Relaxed structures from a DFT study of an adlayer of NH on Co/Si-terminated CoSi2(110)

They can include metastable forms and reference structures, such as a clean host or a free molecule. Learned potentials proposed many of the starting structures, and made any amorphous part.

A slab (Co30H12N12Si60), relaxed in rev-vdW-DF2 with the first 54 atoms held:
114
Lattice="11.3475 0 0 -3.7825 10.6985 0 0 0 25" pbc="T T F"
Co 0 0 6
Si 6.935 0.446 6
Si 9.456 1.337 6
Co 5.043 1.783 6
Si 0.63 2.229 6
Si 3.152 3.12 6
Co -1.261 3.566 6
Si 5.674 4.012 6
Si 8.195 4.904 6
Co 3.783 5.349 6
Si -0.63 5.795 6
Si 1.891 6.687 6
Co -2.522 7.132 6
Si 4.413 7.578 6
Si 6.935 8.47 6
Co 2.522 8.915 6
Si -1.891 9.361 6
Si 0.63 10.253 6
Si 1.261 0.446 7.891
Co 8.195 0.892 7.891
Si 3.783 1.337 7.891
Si 6.304 2.229 7.891
Co 1.891 2.675 7.891
Si 8.826 3.12 7.891
Si 0 4.012 7.891
Co 6.935 4.458 7.891
Si 2.522 4.904 7.891
Si 5.043 5.795 7.891
Co 0.63 6.241 7.891
Si 7.565 6.687 7.891
Si -1.261 7.578 7.891
Co 5.674 8.024 7.891
Si 1.261 8.47 7.891
Si 3.782 9.361 7.891
Co -0.63 9.807 7.891
Si 6.304 10.253 7.891
Co 0 0 9.783
Si 6.935 0.446 9.783
Si 9.456 1.337 9.783
Co 5.043 1.783 9.783
Si 0.63 2.229 9.783
Si 3.152 3.12 9.783
Co -1.261 3.566 9.783
Si 5.674 4.012 9.783
Si 8.195 4.904 9.783
Co 3.783 5.349 9.783
Si -0.63 5.795 9.783
Si 1.891 6.687 9.783
Co -2.522 7.132 9.783
Si 4.413 7.578 9.783
Si 6.935 8.47 9.783
Co 2.522 8.915 9.783
Si -1.891 9.361 9.783
Si 0.63 10.253 9.783
Si 7.527 6.625 11.533
Co 8.22 0.912 11.625
Si 8.733 3.126 11.581
Si 0.006 4.096 11.558
Si 2.453 4.867 11.624
Si 5.016 5.862 11.638
Si 1.257 8.451 11.613
Si 6.242 10.253 11.571
Si 1.241 0.321 11.701
Si 3.642 1.39 11.65
Si 6.268 2.144 11.658
Co 0.537 6.294 11.716
Si -1.337 7.593 11.719
Si 3.785 9.315 11.696
Co 1.686 2.62 11.787
Co -0.531 9.842 11.764
Co 6.821 4.444 11.858
Co 5.771 8.047 11.89
Co -1.103 3.241 13.234
Co 5.045 1.09 13.373
Co 3.79 5.244 13.381
Co 7.46 10.094 13.379
Si 7.131 0.346 13.459
Si 1.923 6.531 13.511
Co 8.256 7.41 13.458
Si 4.176 7.52 13.494
Co 2.324 8.929 13.504
Si -1.808 9.239 13.515
Si -0.489 5.45 13.614
Si 5.852 3.413 13.733
Si 8.318 4.429 13.672
Si 0.684 1.66 13.765
N 9.214 5.913 14.31
Si 3.564 2.203 14.483
Si 9.794 0.477 14.613
Si 6.621 8.239 14.632
N 4.306 3.797 14.674
N 0.796 5.896 14.734
N 10.55 2.029 14.838
N 7.188 3.733 14.824
N 8.108 0.396 14.918
Si 0.667 10.053 14.86
N 1.933 1.979 14.959
N 5.011 7.716 15.028
N -0.944 9.437 15.017
H 9.218 5.962 15.338
N 1.926 9.071 15.435
N 4.51 1.03 15.469
N 6.817 9.834 15.481
H 7.465 3.133 15.606
H 4.432 4.225 15.6
H 1.061 5.409 15.594
H -0.713 2.529 15.729
H 3.976 10.467 15.654
H 4.497 8.055 15.846
H -1.198 8.874 15.833
H 1.844 1.487 15.855
H 1.665 8.191 15.89
H 5.341 1.304 16.001
H 7.702 9.999 15.967

A slab (Co30H12N12Si60), relaxed in rev-vdW-DF2 with the first 54 atoms held:
114
Lattice="11.3475 0 0 -3.7825 10.6985 0 0 0 25" pbc="T T F"
Co 0 0 6
Si 6.935 0.446 6
Si 9.456 1.337 6
Co 5.043 1.783 6
Si 0.63 2.229 6
Si 3.152 3.12 6
Co -1.261 3.566 6
Si 5.674 4.012 6
Si 8.195 4.904 6
Co 3.783 5.349 6
Si -0.63 5.795 6
Si 1.891 6.687 6
Co -2.522 7.132 6
Si 4.413 7.578 6
Si 6.935 8.47 6
Co 2.522 8.915 6
Si -1.891 9.361 6
Si 0.63 10.253 6
Si 1.261 0.446 7.891
Co 8.195 0.892 7.891
Si 3.783 1.337 7.891
Si 6.304 2.229 7.891
Co 1.891 2.675 7.891
Si 8.826 3.12 7.891
Si 0 4.012 7.891
Co 6.935 4.458 7.891
Si 2.522 4.904 7.891
Si 5.043 5.795 7.891
Co 0.63 6.241 7.891
Si 7.565 6.687 7.891
Si -1.261 7.578 7.891
Co 5.674 8.024 7.891
Si 1.261 8.47 7.891
Si 3.782 9.361 7.891
Co -0.63 9.807 7.891
Si 6.304 10.253 7.891
Co 0 0 9.783
Si 6.935 0.446 9.783
Si 9.456 1.337 9.783
Co 5.043 1.783 9.783
Si 0.63 2.229 9.783
Si 3.152 3.12 9.783
Co -1.261 3.566 9.783
Si 5.674 4.012 9.783
Si 8.195 4.904 9.783
Co 3.783 5.349 9.783
Si -0.63 5.795 9.783
Si 1.891 6.687 9.783
Co -2.522 7.132 9.783
Si 4.413 7.578 9.783
Si 6.935 8.47 9.783
Co 2.522 8.915 9.783
Si -1.891 9.361 9.783
Si 0.63 10.253 9.783
Si 1.317 0.535 11.54
Si 8.77 3.014 11.498
Si 5.185 5.707 11.621
Co 0.545 6.239 11.65
Si -1.271 7.624 11.604
Si 1.262 8.445 11.649
Si 3.799 9.372 11.621
Si 6.28 10.164 11.609
Co 8.246 0.872 11.655
Si 3.82 1.319 11.666
Si 6.311 2.283 11.712
Si 0.011 4.015 11.699
Si 2.52 4.995 11.652
Si 7.57 6.823 11.694
Co 5.541 7.942 11.743
Co 7.153 4.52 11.822
Co 1.946 2.719 11.945
Co -0.73 9.812 11.95
Co 9.64 3.843 13.311
Co -3.61 10.504 13.278
Co 3.835 5.977 13.372
Si 1.02 10.161 13.394
Si 7.01 0.484 13.48
Co 5.073 1.68 13.515
Si -0.758 5.903 13.53
Si 1.731 6.709 13.495
Co -2.386 7.737 13.546
Si 6.829 8.508 13.471
Co 2.748 8.758 13.506
Si 9.629 1.106 13.584
Si 3.133 3.747 13.729
Si 8.2 5.546 13.665
Si 1.006 2.251 13.993
N -0.765 2.504 14.337
Si -1.359 10.106 14.311
Si 5.466 4.902 14.41
N 4.733 3.302 14.604
N 8.266 0.842 14.66
N 0.502 6.326 14.67
N 4 0.101 14.832
N 1.228 0.641 14.772
N 1.911 3.417 14.921
Si 4.423 7.683 14.886
N 7.077 5.202 14.971
N 6.028 8.294 15.001
N -1.718 8.624 15.1
H 10.364 2.655 15.334
N 4.447 5.995 15.437
N 3.104 8.58 15.439
H 4.575 2.965 15.564
H -0.959 8.143 15.589
H 0.83 0.516 15.71
H 8.265 0.737 15.676
H 0.538 6.359 15.688
H 7.134 5.767 15.825
H 0.576 10.637 15.78
H 1.936 3.58 15.929
H 6.548 8.418 15.872
H 3.647 5.652 15.977
H 3.226 9.441 15.974

A slab (Co30H15N15Si60), relaxed in rev-vdW-DF2 with the first 54 atoms held:
120
Lattice="11.3475 0 0 -3.7825 10.6985 0 0 0 25" pbc="T T F"
Co 0 0 6
Si 6.935 0.446 6
Si 9.456 1.337 6
Co 5.043 1.783 6
Si 0.63 2.229 6
Si 3.152 3.12 6
Co -1.261 3.566 6
Si 5.674 4.012 6
Si 8.195 4.904 6
Co 3.783 5.349 6
Si -0.63 5.795 6
Si 1.891 6.687 6
Co -2.522 7.132 6
Si 4.413 7.578 6
Si 6.935 8.47 6
Co 2.522 8.915 6
Si -1.891 9.361 6
Si 0.63 10.253 6
Si 1.261 0.446 7.891
Co 8.195 0.892 7.891
Si 3.783 1.337 7.891
Si 6.304 2.229 7.891
Co 1.891 2.675 7.891
Si 8.826 3.12 7.891
Si 0 4.012 7.891
Co 6.935 4.458 7.891
Si 2.522 4.904 7.891
Si 5.043 5.795 7.891
Co 0.63 6.241 7.891
Si 7.565 6.687 7.891
Si -1.261 7.578 7.891
Co 5.674 8.024 7.891
Si 1.261 8.47 7.891
Si 3.782 9.361 7.891
Co -0.63 9.807 7.891
Si 6.304 10.253 7.891
Co 0 0 9.783
Si 6.935 0.446 9.783
Si 9.456 1.337 9.783
Co 5.043 1.783 9.783
Si 0.63 2.229 9.783
Si 3.152 3.12 9.783
Co -1.261 3.566 9.783
Si 5.674 4.012 9.783
Si 8.195 4.904 9.783
Co 3.783 5.349 9.783
Si -0.63 5.795 9.783
Si 1.891 6.687 9.783
Co -2.522 7.132 9.783
Si 4.413 7.578 9.783
Si 6.935 8.47 9.783
Co 2.522 8.915 9.783
Si -1.891 9.361 9.783
Si 0.63 10.253 9.783
Si 6.031 10.191 11.413
Si 8.719 3.117 11.483
Si 0.057 4.033 11.547
Si 1.346 0.663 11.645
Si 3.779 1.334 11.591
Si 2.492 4.922 11.578
Si 7.491 6.718 11.602
Si 1.19 8.46 11.628
Co 8.243 0.95 11.714
Si 6.248 2.219 11.665
Co 6.861 4.47 11.665
Si 4.985 5.797 11.7
Co 0.595 6.251 11.732
Si -1.353 7.529 11.698
Si 3.619 9.412 11.729
Co -0.693 9.804 11.744
Co 1.934 2.734 11.768
Co 5.6 8.015 12.016
Co 7.853 9.722 12.507
N 8.548 4.009 13.068
Si 6.87 0.654 13.492
Co 4.871 1.728 13.493
Si 5.467 3.982 13.454
Co 8.407 7.48 13.513
Co 2.143 9.328 13.492
Si 9.509 1.055 13.643
Co -0.865 4.433 13.58
Co 3.326 4.408 13.636
H 8.301 3.221 13.705
Si 3.92 7.859 13.704
Si -1.63 9.294 13.668
Si 1.004 2.729 13.801
Si 1.333 6.139 13.825
Si 7.953 5.366 14.102
N -0.75 2.41 14.157
N 6.794 10.404 14.161
N 3.063 6.334 14.28
Si 6.455 8.646 14.305
N 0.974 4.453 14.407
Si -1.194 6.551 14.432
N 8.086 1.145 14.684
N 6.492 4.665 14.732
Si 0.631 10.597 14.931
H 7.428 10.693 14.918
N 4.941 8.258 15.048
N 0.353 6.942 15.067
N -0.989 9.959 15.135
N 1.817 2.063 15.231
H -0.851 2.454 15.185
Si 3.381 2.832 15.196
H 1.855 1.041 15.339
N 9.339 5.225 15.267
H 3.206 6.313 15.299
N 7.762 8.134 15.315
H 0.914 4.468 15.437
H 0.679 7.869 15.396
N 1.789 9.46 15.409
N 4.526 1.545 15.62
H 6.039 5.01 15.58
H 8.039 1.019 15.699
H 5.427 1.828 16.016
H 7.57 7.389 15.993
H 4.678 8.47 16.012
H -1.309 9.557 16.024
H 2.542 9.573 16.088
H 9.465 4.755 16.166

A slab (Co30H15N15Si60), relaxed in rev-vdW-DF2 with the first 54 atoms held:
120
Lattice="11.3475 0 0 -3.7825 10.6985 0 0 0 25" pbc="T T F"
Co 0 0 6
Si 6.935 0.446 6
Si 9.456 1.337 6
Co 5.043 1.783 6
Si 0.63 2.229 6
Si 3.152 3.12 6
Co -1.261 3.566 6
Si 5.674 4.012 6
Si 8.195 4.904 6
Co 3.783 5.349 6
Si -0.63 5.795 6
Si 1.891 6.687 6
Co -2.522 7.132 6
Si 4.413 7.578 6
Si 6.935 8.47 6
Co 2.522 8.915 6
Si -1.891 9.361 6
Si 0.63 10.253 6
Si 1.261 0.446 7.891
Co 8.195 0.892 7.891
Si 3.783 1.337 7.891
Si 6.304 2.229 7.891
Co 1.891 2.675 7.891
Si 8.826 3.12 7.891
Si 0 4.012 7.891
Co 6.935 4.458 7.891
Si 2.522 4.904 7.891
Si 5.043 5.795 7.891
Co 0.63 6.241 7.891
Si 7.565 6.687 7.891
Si -1.261 7.578 7.891
Co 5.674 8.024 7.891
Si 1.261 8.47 7.891
Si 3.782 9.361 7.891
Co -0.63 9.807 7.891
Si 6.304 10.253 7.891
Co 0 0 9.783
Si 6.935 0.446 9.783
Si 9.456 1.337 9.783
Co 5.043 1.783 9.783
Si 0.63 2.229 9.783
Si 3.152 3.12 9.783
Co -1.261 3.566 9.783
Si 5.674 4.012 9.783
Si 8.195 4.904 9.783
Co 3.783 5.349 9.783
Si -0.63 5.795 9.783
Si 1.891 6.687 9.783
Co -2.522 7.132 9.783
Si 4.413 7.578 9.783
Si 6.935 8.47 9.783
Co 2.522 8.915 9.783
Si -1.891 9.361 9.783
Si 0.63 10.253 9.783
Si 6.056 10.207 11.414
Si 0.114 3.993 11.518
Si 2.441 4.983 11.538
Si 3.833 1.273 11.621
Si 8.855 3.129 11.589
Si 7.506 6.687 11.597
Si 1.141 8.461 11.581
Si 1.368 0.708 11.675
Co 8.28 0.975 11.733
Si 6.271 2.213 11.655
Co 6.82 4.454 11.749
Si -1.369 7.535 11.671
Si 3.647 9.448 11.686
Co -0.722 9.786 11.701
Si 4.955 5.761 11.758
Co 0.493 6.201 11.85
Co 2.073 2.757 11.899
Co 5.669 8.033 11.988
Co 7.914 9.689 12.451
N 8.298 3.949 13.1
Co -0.929 4.148 13.397
Co 3.522 4.765 13.427
Co 2.137 9.35 13.409
Si 6.926 0.658 13.534
Co 4.941 1.747 13.53
Co 8.493 7.414 13.468
Si 1.532 7.143 13.637
Si 9.506 0.978 13.678
Si 0.834 2.844 13.748
H 8.034 3.146 13.706
Si 4.068 8.038 13.669
Si -1.602 9.254 13.656
Si 5.558 4.016 13.903
Si -0.889 6.324 14.002
N 3.149 6.517 14.13
N 6.89 10.377 14.125
N -0.816 2.331 14.216
Si 8.165 5.354 14.192
Si 6.552 8.634 14.305
H 0.002 0.016 14.822
N 8.131 1.018 14.759
Si 3.39 2.734 14.877
Si 0.654 10.553 14.913
N 6.74 4.787 14.965
N 0.406 6.98 14.954
N -1.681 5.121 15.093
N 5.016 8.38 15.08
N -0.965 9.928 15.097
H 10.37 2.454 15.225
N 1.73 2.58 15.234
N 4.194 4.203 15.221
H 3.205 6.463 15.158
N 7.881 8.074 15.249
N 1.984 9.652 15.443
N 4.404 1.48 15.604
H 0.237 7.718 15.639
H 8.034 0.714 15.73
H 6.386 5.18 15.835
H 4.664 8.921 15.875
H -1.405 4.825 16.031
H 4.117 4.872 15.992
H 7.726 7.395 15.999
H 1.85 8.814 16.011
H -1.418 9.745 15.996
H 5.216 1.79 16.145
H 1.357 2.205 16.107

A slab (Co30H15N15Si60), relaxed in rev-vdW-DF2 with the first 54 atoms held:
120
Lattice="11.3475 0 0 -3.7825 10.6985 0 0 0 25" pbc="T T F"
Co 0 0 6
Si 6.935 0.446 6
Si 9.456 1.337 6
Co 5.043 1.783 6
Si 0.63 2.229 6
Si 3.152 3.12 6
Co -1.261 3.566 6
Si 5.674 4.012 6
Si 8.195 4.904 6
Co 3.783 5.349 6
Si -0.63 5.795 6
Si 1.891 6.687 6
Co -2.522 7.132 6
Si 4.413 7.578 6
Si 6.935 8.47 6
Co 2.522 8.915 6
Si -1.891 9.361 6
Si 0.63 10.253 6
Si 1.261 0.446 7.891
Co 8.195 0.892 7.891
Si 3.783 1.337 7.891
Si 6.304 2.229 7.891
Co 1.891 2.675 7.891
Si 8.826 3.12 7.891
Si 0 4.012 7.891
Co 6.935 4.458 7.891
Si 2.522 4.904 7.891
Si 5.043 5.795 7.891
Co 0.63 6.241 7.891
Si 7.565 6.687 7.891
Si -1.261 7.578 7.891
Co 5.674 8.024 7.891
Si 1.261 8.47 7.891
Si 3.782 9.361 7.891
Co -0.63 9.807 7.891
Si 6.304 10.253 7.891
Co 0 0 9.783
Si 6.935 0.446 9.783
Si 9.456 1.337 9.783
Co 5.043 1.783 9.783
Si 0.63 2.229 9.783
Si 3.152 3.12 9.783
Co -1.261 3.566 9.783
Si 5.674 4.012 9.783
Si 8.195 4.904 9.783
Co 3.783 5.349 9.783
Si -0.63 5.795 9.783
Si 1.891 6.687 9.783
Co -2.522 7.132 9.783
Si 4.413 7.578 9.783
Si 6.935 8.47 9.783
Co 2.522 8.915 9.783
Si -1.891 9.361 9.783
Si 0.63 10.253 9.783
Si 6.057 10.229 11.411
Si 8.788 3.142 11.55
Si 2.456 4.951 11.527
Si 7.455 6.65 11.527
Si 3.869 1.245 11.6
Si 6.261 2.209 11.647
Si 0.181 3.94 11.581
Si 1.137 8.468 11.609
Si 1.424 0.824 11.735
Co 8.272 0.982 11.726
Co 6.783 4.459 11.699
Si -1.341 7.547 11.651
Si 3.654 9.44 11.695
Si 4.922 5.83 11.785
Co -0.761 9.783 11.782
Co 0.507 6.174 11.857
Co 5.727 8.089 12.057
Co 2.314 2.783 12.357
Co -3.393 9.775 12.405
N 8.271 3.978 13.06
Co 8.424 7.427 13.328
Co -0.964 4.218 13.396
Co 3.474 5.052 13.407
Co 2.146 9.391 13.418
Si 6.916 0.674 13.522
Co 4.936 1.705 13.47
Si 9.459 1.089 13.655
H 7.998 3.192 13.682
Si 1.545 7.181 13.675
Si 5.44 4.015 13.793
Si 4.122 8.153 13.787
Si 0.766 2.975 13.936
Si -0.931 6.375 13.983
Si -1.884 9.269 13.97
Si 8.054 5.399 14.115
N 6.877 10.528 14.057
Si 6.622 8.769 14.199
N 10.438 2.441 14.262
N 3.165 6.713 14.305
Si 3.208 2.69 14.696
H -0.051 0.2 14.774
N 8.097 1.094 14.752
N 6.626 4.795 14.874
N 0.364 7.013 14.93
Si 0.702 10.547 14.899
N 4.047 4.172 15.047
N -1.809 5.24 15.072
N 5.209 8.42 15.14
N 8.161 8.489 15.06
N -0.905 9.955 15.177
H 10.213 2.557 15.26
H 3.17 6.634 15.333
N 1.631 2.626 15.412
N 4.348 1.516 15.478
N 1.884 9.494 15.52
H 6.231 5.269 15.687
H 0.337 7.724 15.666
H 8.027 1.054 15.77
H 4.042 4.712 15.918
H 8.323 7.97 15.927
H 2.726 9.919 15.922
H 5.107 1.945 16.014
H -1.552 4.876 15.992
H 4.967 8.847 16.039
H -1.291 10.05 16.119
H 1.389 2.744 16.398

A slab (Co30H18N18Si60), relaxed in rev-vdW-DF2 with the first 54 atoms held:
126
Lattice="11.3475 0 0 -3.7825 10.6985 0 0 0 25" pbc="T T F"
Co 0 0 6
Si 6.935 0.446 6
Si 9.456 1.337 6
Co 5.043 1.783 6
Si 0.63 2.229 6
Si 3.152 3.12 6
Co -1.261 3.566 6
Si 5.674 4.012 6
Si 8.195 4.904 6
Co 3.783 5.349 6
Si -0.63 5.795 6
Si 1.891 6.687 6
Co -2.522 7.132 6
Si 4.413 7.578 6
Si 6.935 8.47 6
Co 2.522 8.915 6
Si -1.891 9.361 6
Si 0.63 10.253 6
Si 1.261 0.446 7.891
Co 8.195 0.892 7.891
Si 3.783 1.337 7.891
Si 6.304 2.229 7.891
Co 1.891 2.675 7.891
Si 8.826 3.12 7.891
Si 0 4.012 7.891
Co 6.935 4.458 7.891
Si 2.522 4.904 7.891
Si 5.043 5.795 7.891
Co 0.63 6.241 7.891
Si 7.565 6.687 7.891
Si -1.261 7.578 7.891
Co 5.674 8.024 7.891
Si 1.261 8.47 7.891
Si 3.782 9.361 7.891
Co -0.63 9.807 7.891
Si 6.304 10.253 7.891
Co 0 0 9.783
Si 6.935 0.446 9.783
Si 9.456 1.337 9.783
Co 5.043 1.783 9.783
Si 0.63 2.229 9.783
Si 3.152 3.12 9.783
Co -1.261 3.566 9.783
Si 5.674 4.012 9.783
Si 8.195 4.904 9.783
Co 3.783 5.349 9.783
Si -0.63 5.795 9.783
Si 1.891 6.687 9.783
Co -2.522 7.132 9.783
Si 4.413 7.578 9.783
Si 6.935 8.47 9.783
Co 2.522 8.915 9.783
Si -1.891 9.361 9.783
Si 0.63 10.253 9.783
Si 6.637 2.259 11.31
Si 0.167 3.916 11.526
Si 5.085 5.825 11.547
Si 3.882 9.492 11.483
Si 1.274 0.523 11.604
Si 3.73 1.095 11.609
Si 7.53 6.706 11.571
Si 6.377 10.213 11.621
Si 9.012 3.142 11.673
Co 6.841 4.458 11.736
Si 2.514 4.96 11.71
Si -1.321 7.612 11.655
Co 8.36 0.945 11.779
Co 5.535 8.03 11.823
Si 1.233 8.455 11.813
Co 2.119 2.71 11.907
Co 0.425 6.157 11.855
Co -0.774 9.768 12.261
Co 5.08 2.43 12.763
N 8.312 4.086 13.091
Co -0.962 4.163 13.344
N 1.825 5.766 13.302
Co 3.853 6.227 13.327
Co 3.089 8.608 13.326
Co -3.641 10.571 13.35
Si 6.774 1.059 13.436
Co 8.523 7.643 13.406
N 6.524 7.883 13.547
Si 5.561 4.531 13.724
Si 9.329 1.092 13.812
H 8.029 3.316 13.751
Si -0.883 6.488 13.841
H 6.106 6.976 13.817
Si 0.853 2.103 13.855
H 1.565 4.925 13.876
Si 3.151 3.141 13.962
Si 0.431 10.664 14.009
Si 8.206 5.525 14.135
N 2.193 10.315 14.15
N 10.475 2.412 14.276
Si 1.822 7.171 14.417
N 4.186 1.741 14.482
Si -1.846 9.717 14.507
N 4.029 4.574 14.575
N 7.869 1.642 14.67
N 1.3 0.655 14.821
N 6.223 10.447 14.827
N 1.651 3.33 14.871
N 6.731 5.081 14.93
N -1.638 5.238 14.98
N 0.223 7.173 14.977
Si 6.691 8.784 14.989
Si 4.146 7.642 15.097
H 2.437 10.231 15.146
H 4.713 1.938 15.345
H 10.354 2.695 15.262
H -0.025 8.072 15.438
N -0.317 9.822 15.401
H 3.855 4.906 15.53
N -2.967 8.671 15.485
H 10.342 0.224 15.681
H 7.692 1.709 15.677
H 6.362 5.677 15.678
H 0.907 0.714 15.773
H 1.643 3.257 15.898
H -1.333 5.215 15.954
N 2.77 7.081 15.957
N 5.585 7.939 16.059
H -2.65 8.071 16.252
H -0.39 10.343 16.284
H 2.442 6.878 16.902
H 5.469 8.192 17.043

A slab (Co30H18N18Si60), relaxed in rev-vdW-DF2 with the first 54 atoms held:
126
Lattice="11.3475 0 0 -3.7825 10.6985 0 0 0 25" pbc="T T F"
Co 0 0 6
Si 6.935 0.446 6
Si 9.456 1.337 6
Co 5.043 1.783 6
Si 0.63 2.229 6
Si 3.152 3.12 6
Co -1.261 3.566 6
Si 5.674 4.012 6
Si 8.195 4.904 6
Co 3.783 5.349 6
Si -0.63 5.795 6
Si 1.891 6.687 6
Co -2.522 7.132 6
Si 4.413 7.578 6
Si 6.935 8.47 6
Co 2.522 8.915 6
Si -1.891 9.361 6
Si 0.63 10.253 6
Si 1.261 0.446 7.891
Co 8.195 0.892 7.891
Si 3.783 1.337 7.891
Si 6.304 2.229 7.891
Co 1.891 2.675 7.891
Si 8.826 3.12 7.891
Si 0 4.012 7.891
Co 6.935 4.458 7.891
Si 2.522 4.904 7.891
Si 5.043 5.795 7.891
Co 0.63 6.241 7.891
Si 7.565 6.687 7.891
Si -1.261 7.578 7.891
Co 5.674 8.024 7.891
Si 1.261 8.47 7.891
Si 3.782 9.361 7.891
Co -0.63 9.807 7.891
Si 6.304 10.253 7.891
Co 0 0 9.783
Si 6.935 0.446 9.783
Si 9.456 1.337 9.783
Co 5.043 1.783 9.783
Si 0.63 2.229 9.783
Si 3.152 3.12 9.783
Co -1.261 3.566 9.783
Si 5.674 4.012 9.783
Si 8.195 4.904 9.783
Co 3.783 5.349 9.783
Si -0.63 5.795 9.783
Si 1.891 6.687 9.783
Co -2.522 7.132 9.783
Si 4.413 7.578 9.783
Si 6.935 8.47 9.783
Co 2.522 8.915 9.783
Si -1.891 9.361 9.783
Si 0.63 10.253 9.783
Si 1.523 0.449 11.406
Si 6.32 2.243 11.514
Si 8.631 3.189 11.475
Si 2.461 4.921 11.531
Si 7.435 6.602 11.543
Si -0.962 7.496 11.454
Si 3.88 9.37 11.528
Si 6.249 10.285 11.53
Si 3.899 1.205 11.749
Co 1.885 2.592 11.744
Si 0.05 4.015 11.655
Si 4.985 5.957 11.652
Co 5.802 8.125 11.73
Si 1.368 8.424 11.701
Co -0.604 9.688 11.718
Co 6.746 4.465 11.834
Co 8.127 0.932 11.897
Co 0.686 6.174 12.199
H 3.961 3.505 12.454
Co -2.554 7.792 12.857
Co 0.047 0.684 12.958
H 9.92 2.428 12.954
N 3.088 3.781 12.984
N 9.608 1.45 13.148
N 8.465 4.105 13.074
Co 2.535 9.534 13.232
Co 3.575 5.852 13.338
Co 5.218 2.623 13.363
Co -0.81 4.419 13.65
Si -2.011 10.053 13.597
Si 6.826 1.159 13.818
H 8.109 3.455 13.802
Si 8.293 5.777 13.783
Si 4.055 7.973 13.813
Si 5.552 4.908 13.934
N 1.745 6.264 13.894
Si -0.743 6.915 13.919
N 5.764 8.341 13.9
Si 0.596 2.709 13.987
H 6.25 7.485 14.238
Si 6.849 9.702 14.226
Si 4.249 0.789 14.272
N -3.002 8.849 14.55
H 1.426 5.549 14.569
Si 1.753 7.89 14.551
N 1.945 10.694 14.743
N 2.82 0.026 14.836
Si 3.299 3.651 14.767
N 6.863 5.691 14.767
Si 9.473 1.49 14.887
N -1.67 5.766 14.907
N 7.812 1.812 15.136
N -0.858 2.883 15.114
N 0.121 7.912 15.111
N 4.32 2.312 15.209
N 1.708 3.346 15.227
N 4.214 5.024 15.219
H -0.306 8.819 15.338
H -2.723 8.431 15.443
N 3.243 7.855 15.534
N 6.162 10.655 15.54
H 2.352 0.491 15.621
H 2.126 10.423 15.715
H 3.956 5.844 15.791
H 6.866 5.798 15.782
H 5.023 2.5 15.925
H -1.6 5.599 15.913
H 7.374 2.043 16.026
H -0.696 3.291 16.037
H 3.418 8.664 16.145
H 1.481 3.147 16.199
H 5.507 10.202 16.183

A slab (Co30H18N18Si60), relaxed in rev-vdW-DF2 with the first 54 atoms held:
126
Lattice="11.3475 0 0 -3.7825 10.6985 0 0 0 25" pbc="T T F"
Co 0 0 6
Si 6.935 0.446 6
Si 9.456 1.337 6
Co 5.043 1.783 6
Si 0.63 2.229 6
Si 3.152 3.12 6
Co -1.261 3.566 6
Si 5.674 4.012 6
Si 8.195 4.904 6
Co 3.783 5.349 6
Si -0.63 5.795 6
Si 1.891 6.687 6
Co -2.522 7.132 6
Si 4.413 7.578 6
Si 6.935 8.47 6
Co 2.522 8.915 6
Si -1.891 9.361 6
Si 0.63 10.253 6
Si 1.261 0.446 7.891
Co 8.195 0.892 7.891
Si 3.783 1.337 7.891
Si 6.304 2.229 7.891
Co 1.891 2.675 7.891
Si 8.826 3.12 7.891
Si 0 4.012 7.891
Co 6.935 4.458 7.891
Si 2.522 4.904 7.891
Si 5.043 5.795 7.891
Co 0.63 6.241 7.891
Si 7.565 6.687 7.891
Si -1.261 7.578 7.891
Co 5.674 8.024 7.891
Si 1.261 8.47 7.891
Si 3.782 9.361 7.891
Co -0.63 9.807 7.891
Si 6.304 10.253 7.891
Co 0 0 9.783
Si 6.935 0.446 9.783
Si 9.456 1.337 9.783
Co 5.043 1.783 9.783
Si 0.63 2.229 9.783
Si 3.152 3.12 9.783
Co -1.261 3.566 9.783
Si 5.674 4.012 9.783
Si 8.195 4.904 9.783
Co 3.783 5.349 9.783
Si -0.63 5.795 9.783
Si 1.891 6.687 9.783
Co -2.522 7.132 9.783
Si 4.413 7.578 9.783
Si 6.935 8.47 9.783
Co 2.522 8.915 9.783
Si -1.891 9.361 9.783
Si 0.63 10.253 9.783
Si 1.372 0.429 11.473
Si 6.524 2.259 11.49
Si 0.136 4.017 11.513
Si -1.192 7.552 11.527
Si 3.899 9.505 11.493
Si 5.107 5.893 11.571
Si 7.553 6.746 11.626
Si 1.216 8.46 11.558
Si 6.37 10.302 11.64
Si 3.93 1.185 11.722
Si 8.996 3.207 11.737
Co 1.897 2.551 11.775
Co 6.873 4.508 11.829
Si 2.628 5.09 11.755
Co 0.592 6.212 11.824
Co 5.577 8.108 11.79
Co -0.646 9.745 11.758
Co 8.426 1.037 12.136
H 4.095 3.525 12.333
N 3.174 3.675 12.828
Co 2.39 9.669 13.058
Co 0.066 0.637 13.199
N 8.399 4.226 13.163
N 2.068 6.109 13.229
Co -2.53 7.695 13.249
N 6.91 8.11 13.217
Co 5.348 2.563 13.302
Co -0.859 4.493 13.393
Co 4.154 6.408 13.504
Si -1.885 10.018 13.703
Si 0.634 2.847 13.778
H 8.099 3.501 13.841
H 6.467 7.385 13.819
Si 4.298 8.611 13.835
Si 6.998 1.168 13.918
Si 5.767 4.9 13.909
H 1.745 5.423 13.936
Si -0.648 6.754 13.873
Si 1.918 7.732 13.992
Si 8.427 5.734 14.147
Si 4.415 0.762 14.284
Si 9.601 1.521 14.353
Si 7.025 9.545 14.401
Si 3.365 3.606 14.597
N -0.91 3.036 14.679
N 2.105 10.686 14.767
N 3 0.005 14.873
N 0.478 7.598 14.908
N -2.75 8.879 14.886
N 4.252 5.036 14.951
N -1.431 5.646 15.046
N 3.329 7.655 14.995
N 5.436 9.222 14.982
N 1.751 3.399 15.053
N 7.008 5.38 15.075
N 10.795 0.48 15.206
N 8.089 1.591 15.203
N 4.4 2.33 15.164
H 0.111 8.48 15.283
H -0.973 3.405 15.634
H 2.301 10.191 15.642
H 2.602 0.434 15.716
H 0.202 0.928 15.73
H 5.071 9.837 15.708
H 5.123 2.586 15.84
H 6.719 6.058 15.786
H -2.345 8.765 15.818
H 4.307 5.447 15.883
H 1.39 3.613 15.98
H -1.118 5.363 15.976
H 3.532 7.418 15.966
H 7.914 1.706 16.204
